Relaxed structures: I4/mmm Bi2O2Se(101) on I4/mmm Bi2O2Te(101)

1 cell of Bi2O2Se(101) on 1 of Bi2O2Te(101), with [010] along [010]; the film is strained by +3.7% and +2.5% in the plane and −2.2% along its normal. The learned potential PET-MAD placed the film on the substrate, for up to three pairs of terminations. DFT then relaxed up to 6 Å on each side of the interface, with the rest of the substrate held and the rest of the film rigid, and the same atoms of each slab alone.

The interface (24 Bi, 24 O, 6 Se and 6 Te atoms), relaxed in r2SCAN+rVV10:
60
Lattice="3.9797 0 0 -1.9898 6.6526 0 0 0 56" pbc="T T F"
Bi -0.01 1.499 6.586
O 1.988 2.646 6.843
Te 0 5.936 7.517
O 0 2.259 8.632
Bi 1.988 3.418 8.864
Bi -0.001 0.477 10.183
O 1.991 1.7 10.491
Te 0 4.761 11.425
O 0 1.137 12.375
Bi 1.99 2.31 12.742
Bi 1.99 6.022 13.906
O 1.99 0.542 14.273
Te 0 3.571 15.223
O 1.99 6.6 16.172
Bi 1.99 1.12 16.54
Bi 1.99 4.832 17.703
O 0 6.005 18.071
Te 0 2.381 19.02
O 1.99 5.409 19.97
Bi 0 6.582 20.337
Bi 1.99 3.642 21.501
O 0 4.814 21.868
Te -0.003 1.192 22.814
O 1.986 4.22 23.766
Bi 0.002 5.38 24.14
Bi 1.996 2.47 25.286
O 0 3.612 25.675
Te 1.977 6.618 26.587
O 1.98 3.002 27.567
Bi 0.026 4.173 27.98
Bi 2.007 1.204 28.981
O -0.007 2.346 29.387
Se 1.916 5.342 30.281
O 1.976 1.738 31.244
Bi 0.031 2.912 31.658
Bi 0.024 6.534 32.553
O -0.013 1.035 32.979
Se 1.94 4.045 33.906
O 1.983 0.41 34.821
Bi 0 1.588 35.22
Bi 0 5.21 36.199
O 1.982 6.413 36.601
Se 1.972 2.823 37.515
O -0.007 5.842 38.44
Bi 0 0.367 38.839
Bi 0 3.99 39.818
O 1.982 5.193 40.22
Se 1.972 1.602 41.134
O -0.007 4.621 42.058
Bi 1.99 5.8 42.457
Bi 0 2.769 43.437
O 1.982 3.972 43.838
Se 1.972 0.382 44.753
O 0.002 3.455 45.667
Bi 1.881 4.745 45.973
Bi -0.06 1.751 47.227
O 1.983 2.907 47.465
Se 0.156 5.753 48.361
O 0.004 2.533 49.25
Bi 1.77 3.773 49.45

The slab of I4/mmm Bi2O2Te(101) alone (12 Bi, 12 O and 6 Te atoms), relaxed in r2SCAN+rVV10:
30
Lattice="3.9797 0 0 -1.9898 6.6526 0 0 0 34.56" pbc="T T F"
Bi -0.01 1.499 6.748
O 1.988 2.646 7.005
Te 0 5.936 7.679
O 0 2.259 8.795
Bi 1.988 3.418 9.026
Bi -0.001 0.477 10.345
O 1.991 1.7 10.654
Te 0 4.761 11.587
O 0 1.137 12.537
Bi 1.99 2.31 12.904
Bi 1.99 6.022 14.068
O 1.99 0.542 14.435
Te 0 3.571 15.385
O 1.99 6.6 16.334
Bi 1.99 1.12 16.702
Bi 1.99 4.832 17.865
O 0 6.005 18.233
Te 0 2.381 19.182
O 1.99 5.409 20.132
Bi 0 6.582 20.499
Bi 1.99 3.642 21.663
O 0 4.814 22.03
Te -0.001 1.171 22.96
O 1.989 4.246 23.924
Bi 0.003 5.473 24.214
Bi 1.99 2.533 25.557
O -0.002 3.677 25.792
Te 1.988 6.632 26.885
O 1.99 3.29 27.579
Bi 0.001 4.442 27.828

The strained slab of I4/mmm Bi2O2Se(101) alone (12 Bi, 12 O and 6 Se atoms), relaxed in r2SCAN+rVV10:
30
Lattice="3.9797 0 0 -1.9898 6.6526 0 0 0 33.6" pbc="T T F"
Bi 2.101 0.664 6.657
O -0.06 1.881 6.856
Se 1.804 5.361 7.715
O 1.947 1.54 8.628
Bi 0.001 2.644 8.871
Bi 0.183 6.28 10.157
O -0.057 0.995 10.462
Se 1.881 4.151 11.388
O 1.983 0.394 12.307
Bi 0.001 1.572 12.706
Bi 0.001 5.195 13.685
O 1.983 6.398 14.087
Se 1.973 2.807 15.001
O -0.007 5.826 15.925
Bi 0.001 0.352 16.325
Bi 0.001 3.974 17.304
O 1.982 5.177 17.705
Se 1.973 1.587 18.62
O -0.007 4.606 19.544
Bi 1.991 5.784 19.943
Bi 0.001 2.754 20.922
O 1.982 3.957 21.324
Se 1.973 0.366 22.239
O 0.002 3.439 23.152
Bi 1.882 4.73 23.459
Bi -0.059 1.736 24.713
O 1.983 2.891 24.95
Se 0.157 5.738 25.847
O 0.005 2.518 26.736
Bi 1.771 3.758 26.935
